Relaxed structures: CoAl(110) on Al2O3(01−12) (corundum structure)

The metal film is strained to fit the substrate, and the learned potential PET-MAD placed it. DFT then relaxed the substrate's upper half and the film's two nearest planes, with the rest of the film rigid.

The substrate's slab alone (36 Al and 54 O atoms), relaxed in r2SCAN+rVV10:
90
Lattice="0 5.1205 0 -14.2563 0 0 0 0 27.9453" pbc="T T F"
O -13.491 1.453 5.5
O -8.739 1.453 5.5
O -3.987 1.453 5.5
O -12.646 4.013 5.5
O -7.894 4.013 5.5
O -3.142 4.013 5.5
Al -12.015 0.559 5.905
Al -7.263 0.559 5.905
Al -2.511 0.559 5.905
Al -14.122 3.12 5.905
Al -9.37 3.12 5.905
Al -4.618 3.12 5.905
O -10.951 2.035 6.42
O -6.199 2.035 6.42
O -1.447 2.035 6.42
O -10.434 4.595 6.42
O -5.682 4.595 6.42
O -0.93 4.595 6.42
Al -9.52 0.916 7.186
Al -4.768 0.916 7.186
Al -0.016 0.916 7.186
Al -11.865 3.477 7.186
Al -7.113 3.477 7.186
Al -2.361 3.477 7.186
O -12.614 0.176 7.635
O -7.862 0.176 7.635
O -3.11 0.176 7.635
O -13.524 2.736 7.635
O -8.771 2.736 7.635
O -4.019 2.736 7.635
O -10.242 1.002 8.912
O -5.49 1.002 8.912
O -0.738 1.002 8.912
O -11.143 3.562 8.912
O -6.391 3.562 8.912
O -1.639 3.562 8.912
Al -11.883 0.23 9.304
Al -7.13 0.23 9.304
Al -2.378 0.23 9.304
Al -14.255 2.791 9.304
Al -9.502 2.791 9.304
Al -4.75 2.791 9.304
O -12.8 1.672 9.998
O -8.048 1.672 9.998
O -3.296 1.672 9.998
O -13.336 4.233 9.999
O -8.584 4.233 9.999
O -3.832 4.233 9.999
Al -14.255 0.554 10.691
Al -9.502 0.554 10.691
Al -4.75 0.554 10.691
Al -11.882 3.115 10.691
Al -7.13 3.115 10.691
Al -2.378 3.115 10.691
O -10.242 2.343 11.082
O -5.49 2.343 11.082
O -0.738 2.343 11.082
O -11.143 4.903 11.082
O -6.391 4.903 11.082
O -1.639 4.903 11.082
O -13.524 0.609 12.359
O -8.772 0.609 12.359
O -4.02 0.609 12.359
O -12.613 3.169 12.359
O -7.861 3.169 12.359
O -3.109 3.169 12.359
Al -9.52 2.429 12.808
Al -4.768 2.429 12.808
Al -0.016 2.429 12.808
Al -11.865 4.989 12.808
Al -7.113 4.989 12.808
Al -2.361 4.989 12.808
O -10.951 1.31 13.573
O -6.199 1.31 13.573
O -1.447 1.31 13.573
O -10.434 3.87 13.573
O -5.682 3.87 13.573
O -0.93 3.87 13.573
Al -14.122 0.226 14.088
Al -9.37 0.226 14.088
Al -4.618 0.226 14.088
Al -12.015 2.786 14.088
Al -7.263 2.786 14.088
Al -2.511 2.786 14.088
O -13.491 1.893 14.493
O -8.739 1.893 14.493
O -3.987 1.893 14.493
O -12.646 4.453 14.493
O -7.894 4.453 14.493
O -3.142 4.453 14.493

The strained film alone (24 Al and 24 Co atoms), relaxed in r2SCAN+rVV10:
48
Lattice="0 5.1205 0 -14.2563 0 0 0 0 27.9453" pbc="T T F"
Al -9.211 1.402 16.744
Al -2.083 1.402 16.744
Al -13.963 3.108 16.744
Al -6.835 3.108 16.744
Al -11.587 4.815 16.744
Al -4.459 4.815 16.744
Co -13.963 0.545 16.871
Co -6.834 0.545 16.871
Co -11.586 2.252 16.871
Co -4.458 2.252 16.871
Co -9.21 3.959 16.871
Co -2.082 3.959 16.871
Al -12.776 1.4 18.737
Al -5.648 1.4 18.737
Al -10.4 3.107 18.737
Al -3.272 3.107 18.737
Al -8.024 4.814 18.737
Al -0.896 4.814 18.737
Co -10.4 0.547 18.775
Co -3.272 0.547 18.775
Co -8.024 2.254 18.775
Co -0.896 2.254 18.775
Co -12.776 3.96 18.775
Co -5.648 3.96 18.775
Co -13.964 0.546 20.7
Co -6.836 0.546 20.7
Al -9.212 1.399 20.7
Al -2.084 1.399 20.7
Co -11.588 2.253 20.7
Co -4.46 2.253 20.7
Al -13.964 3.106 20.7
Al -6.836 3.106 20.7
Co -9.212 3.96 20.7
Co -2.084 3.96 20.7
Al -11.588 4.813 20.7
Al -4.46 4.813 20.7
Co -10.4 0.546 22.692
Co -3.272 0.546 22.692
Al -12.776 1.399 22.692
Al -5.648 1.399 22.692
Co -8.024 2.253 22.692
Co -0.896 2.253 22.692
Al -10.4 3.106 22.692
Al -3.272 3.106 22.692
Co -12.776 3.96 22.692
Co -5.648 3.96 22.692
Al -8.024 4.813 22.692
Al -0.896 4.813 22.692
